Relaxed surfaces of CoLiNi4Ga2 (R-3m)

Miller indices refer to the conventional cell with roughly a = 4.0 Å, c = 19.5 Å. A slab's termination, or an adsorbate's site, needn't be the most stable one. Unless it was free, the lattice is the bulk crystal's, which may come from another functional.

A (0001) slab (2 Co, 4 Ga, 2 Li and 8 Ni atoms, net moment 0.2 μB), relaxed in PBEsol with the first 6 atoms held:
16
Lattice="3.9721 0 0 -1.9861 3.44 0 0 0 26.2086" pbc="T T F"
Ni 1.986 1.147 11.067
Ga 0 2.293 11.897
Ni 0 0 12.693
Li 1.986 1.147 13.515
Ni 0 2.293 14.337
Ga 0 0 15.133
Li 0 2.293 6.807
Ni 0 0 8.086
Ga 1.986 1.147 8.538
Ni 0 2.293 9.409
Co 0 0 10.349
Ni 1.986 1.147 15.943
Co 0 2.293 16.71
Ni 0 0 17.631
Ga 1.986 1.147 18.424
Ni 0 2.293 18.955

A (0001) slab (4 Co, 8 Ga, 4 Li and 16 Ni atoms), relaxed in PBEsol:
32
Lattice="3.9721 0 0 0 6.88 0 0 0 27.0303" pbc="T T F"
Li 0 2.33 6.837
Ni 1.986 3.466 8.097
Ni 0 6.862 8.087
Ga 1.986 1.151 8.516
Ga 0 4.588 8.607
Ni 0 2.284 9.376
Ni 1.986 5.745 9.371
Co 0 6.87 10.349
Co 1.986 3.449 10.365
Ni 1.986 1.15 11.02
Ni 0 4.58 11.088
Ga 0 2.282 11.848
Ga 1.986 5.743 11.843
Ni 1.986 3.443 12.746
Ni 0 6.875 12.743
Li 1.986 1.147 13.515
Li 0 4.586 13.515
Ni 0 2.298 14.287
Ni 1.986 5.729 14.284
Ga 0 0.011 15.183
Ga 1.986 3.43 15.188
Ni 0 4.593 15.942
Ni 1.986 1.143 16.01
Co 0 2.303 16.681
Co 1.986 5.724 16.665
Ni 0 0.01 17.654
Ni 1.986 3.428 17.659
Ga 0 4.586 18.423
Ga 1.986 1.143 18.514
Ni 0 2.312 18.943
Ni 1.986 5.708 18.933
Li 0 6.844 20.193

A (01-18) slab (12 Co, 24 Ga, 12 Li and 48 Ni atoms), relaxed in PBEsol:
96
Lattice="3.9721 0 0 0 22.4683 0 0 0 24.0159" pbc="T T F"
Li 1.986 8.413 6.552
Li 1.986 19.647 6.552
Ga 1.986 0.191 6.927
Ga 1.986 5.405 6.859
Ga 1.986 11.425 6.927
Ga 1.986 16.639 6.859
Co 1.986 2.818 7.076
Co 1.986 14.053 7.076
Ni 0 1.507 7.245
Ni 0 4.083 7.159
Ni 0 6.691 7.172
Ni 0 10.12 7.211
Ni 0 12.741 7.245
Ni 0 15.317 7.159
Ni 0 17.925 7.172
Ni 0 21.354 7.211
Ni 1.986 7.005 8.778
Ni 1.986 18.239 8.778
Ga 0 8.378 8.916
Ni 1.986 9.814 8.867
Ga 0 19.612 8.916
Ni 1.986 21.048 8.867
Ni 1.986 4.201 9.021
Ni 1.986 15.435 9.021
Ni 1.986 1.458 9.069
Li 0 5.577 9.141
Ni 1.986 12.692 9.069
Li 0 16.811 9.141
Co 0 0.034 9.173
Ga 0 2.859 9.218
Co 0 11.268 9.173
Ga 0 14.093 9.218
Co 1.986 8.344 10.826
Co 1.986 19.578 10.826
Ga 1.986 5.681 10.903
Ga 1.986 11.164 10.923
Ga 1.986 16.915 10.903
Ga 1.986 22.398 10.923
Ni 0 9.682 10.993
Ni 0 20.916 10.993
Ni 0 1.43 11.118
Li 1.986 2.894 11.064
Ni 0 7.051 11.103
Ni 0 12.664 11.118
Li 1.986 14.128 11.064
Ni 0 18.285 11.103
Ni 0 4.319 11.166
Ni 0 15.553 11.166
Ni 1.986 9.725 12.849
Ni 1.986 20.96 12.849
Ni 1.986 1.381 12.898
Ni 1.986 6.994 12.913
Ni 1.986 12.615 12.898
Ni 1.986 18.228 12.913
Ni 1.986 4.362 13.023
Li 0 11.151 12.952
Ni 1.986 15.596 13.023
Li 0 22.385 12.952
Ga 0 2.881 13.092
Ga 0 8.364 13.113
Ga 0 14.115 13.092
Ga 0 19.598 13.113
Co 0 5.701 13.189
Co 0 16.935 13.189
Co 1.986 2.776 14.842
Ga 1.986 11.186 14.798
Co 1.986 14.01 14.842
Ga 1.986 22.42 14.798
Ni 0 1.353 14.947
Li 1.986 8.467 14.875
Ni 0 12.587 14.947
Li 1.986 19.702 14.875
Ni 0 9.844 14.994
Ni 0 21.078 14.994
Ni 0 4.231 15.149
Ga 1.986 5.667 15.1
Ni 0 15.465 15.149
Ga 1.986 16.901 15.1
Ni 0 7.04 15.238
Ni 0 18.274 15.238
Ni 1.986 1.303 16.771
Ni 1.986 3.925 16.805
Ni 1.986 7.354 16.844
Ni 1.986 12.538 16.771
Ni 1.986 15.159 16.805
Ni 1.986 18.588 16.844
Ni 1.986 9.962 16.856
Co 0 11.226 16.939
Ni 1.986 21.196 16.856
Co 0 22.46 16.939
Ga 0 2.62 17.089
Ga 0 13.854 17.089
Ga 0 8.64 17.157
Ga 0 19.874 17.157
Li 0 5.632 17.464
Li 0 16.866 17.464

A (11-20) slab (12 Co, 24 Ga, 12 Li and 48 Ni atoms), relaxed in PBEsol:
96
Lattice="6.88 0 0 -2.2933 12.9703 0 0 0 23.9904" pbc="T T F"
Li 4.587 3.243 6.383
Li 0 9.728 6.383
Ga 2.266 1.612 6.89
Ga 0.027 4.874 6.89
Ga 4.56 8.097 6.89
Ga 2.32 11.359 6.89
Co 0 0 7.051
Co 2.293 6.485 7.051
Ni 4.564 0.754 7.191
Ni 0.05 2.443 7.159
Ni 2.244 4.042 7.159
Ni 4.61 5.731 7.191
Ni -0.023 7.239 7.191
Ni 2.343 8.929 7.159
Ni 4.537 10.527 7.159
Ni 0.023 12.216 7.191
Ni 3.483 2.437 8.852
Ni 5.69 4.048 8.852
Ni -1.104 8.922 8.852
Ni 1.104 10.534 8.852
Ni 1.155 0.789 8.982
Ni 1.138 5.696 8.982
Ni 3.449 7.274 8.982
Ni 3.431 12.181 8.982
Co 3.44 0 9.116
Ga 5.752 1.635 9.081
Li 1.147 3.243 9.091
Ga 3.421 4.85 9.081
Co -1.147 6.485 9.116
Ga 1.165 8.12 9.081
Li 3.44 9.728 9.091
Ga -1.165 11.335 9.081
Ga 2.344 1.644 10.912
Li 4.587 3.243 10.926
Ga -0.051 4.841 10.912
Ga 4.637 8.13 10.912
Li 0 9.728 10.926
Ga 2.243 11.326 10.912
Co 0 0 10.968
Co 2.293 6.485 10.968
Ni 4.624 0.799 11.082
Ni 0.026 2.414 11.067
Ni 2.267 4.071 11.067
Ni 4.549 5.686 11.082
Ni 0.038 7.284 11.082
Ni 2.32 8.899 11.067
Ni 4.56 10.556 11.067
Ni -0.038 12.171 11.082
Ni 1.184 0.799 12.908
Ni 3.466 2.414 12.924
Ni 5.707 4.071 12.924
Ni 1.109 5.686 12.908
Ni 3.478 7.284 12.908
Ni -1.12 8.899 12.924
Ni 1.12 10.556 12.924
Ni 3.402 12.171 12.908
Co 3.44 0 13.022
Co -1.147 6.485 13.022
Ga 5.784 1.644 13.078
Li 1.147 3.243 13.065
Ga 3.389 4.841 13.078
Ga 1.197 8.13 13.078
Li 3.44 9.728 13.065
Ga -1.197 11.326 13.078
Co 0 0 14.874
Ga 2.312 1.635 14.909
Li 4.587 3.243 14.9
Ga -0.019 4.85 14.909
Co 2.293 6.485 14.874
Ga 4.605 8.12 14.909
Li 0 9.728 14.9
Ga 2.275 11.335 14.909
Ni 4.595 0.789 15.009
Ni 4.578 5.696 15.009
Ni 0.009 7.274 15.009
Ni -0.009 12.181 15.009
Ni 0.043 2.437 15.138
Ni 2.25 4.048 15.138
Ni 2.336 8.922 15.138
Ni 4.544 10.534 15.138
Ni 1.124 0.754 16.799
Ni 3.49 2.443 16.832
Ni 5.684 4.042 16.832
Ni 1.17 5.731 16.799
Ni 3.417 7.239 16.799
Ni -1.097 8.929 16.832
Ni 1.097 10.527 16.832
Ni 3.463 12.216 16.799
Co 3.44 0 16.939
Co -1.147 6.485 16.939
Ga 5.706 1.612 17.1
Ga 3.467 4.874 17.1
Ga 1.12 8.097 17.1
Ga -1.12 11.359 17.1
Li 1.147 3.243 17.608
Li 3.44 9.728 17.608

A (01-15) slab (8 Co, 16 Ga, 8 Li and 32 Ni atoms, net moment 0.4 μB), relaxed in PBEsol:
64
Lattice="3.9721 0 0 0 17.3122 0 0 0 24.3689" pbc="T T F"
Li 1.986 14.245 6.782
Ni 1.986 3.826 7.606
Ga 1.986 11.223 7.605
Ni 0 12.529 7.612
Ga 0 2.52 7.656
Ni 1.986 1.233 8.142
Ni 0 9.933 8.112
Co 1.986 8.679 8.381
Co 0 17.305 8.356
Ni 0 7.381 8.715
Ga 1.986 5.966 8.762
Ga 0 14.656 8.76
Ni 1.986 16.047 8.765
Ni 0 4.61 9.057
Ni 1.986 13.289 9.11
Li 1.986 3.175 9.694
Li 0 11.835 9.683
Ni 1.986 10.471 9.941
Ni 0 1.763 9.983
Ga 0 9.121 10.336
Ga 1.986 0.473 10.395
Ni 1.986 7.649 10.573
Ni 0 16.329 10.588
Co 0 6.295 10.821
Co 1.986 14.98 10.912
Ni 0 13.733 11.142
Ni 1.986 5.074 11.234
Ga 0 3.687 11.428
Ga 1.986 12.363 11.462
Ni 0 11.011 11.845
Ni 1.986 2.381 11.9
Li 0 0.912 12.212
Li 1.986 9.565 12.157
Ni 0 8.096 12.469
Ni 1.986 16.778 12.524
Ga 1.986 6.79 12.941
Ga 0 15.426 12.907
Ni 0 5.403 13.135
Ni 1.986 14.055 13.227
Co 1.986 4.181 13.548
Co 0 12.809 13.457
Ni 0 2.827 13.796
Ni 1.986 11.46 13.781
Ga 1.986 1.356 14.033
Ga 0 10.003 13.974
Ni 0 0.006 14.428
Ni 1.986 8.713 14.386
Li 0 7.301 14.675
Li 1.986 15.954 14.686
Ni 1.986 5.867 15.312
Ni 0 14.5 15.259
Ga 0 4.511 15.607
Ni 0 11.742 15.604
Ga 1.986 13.133 15.609
Ni 1.986 3.096 15.653
Co 0 1.798 15.987
Co 1.986 10.484 16.012
Ni 0 9.244 16.227
Ni 1.986 0.544 16.257
Ga 1.986 7.957 16.713
Ni 0 6.651 16.763
Ni 1.986 15.26 16.757
Ga 0 16.566 16.764
Li 0 13.544 17.587
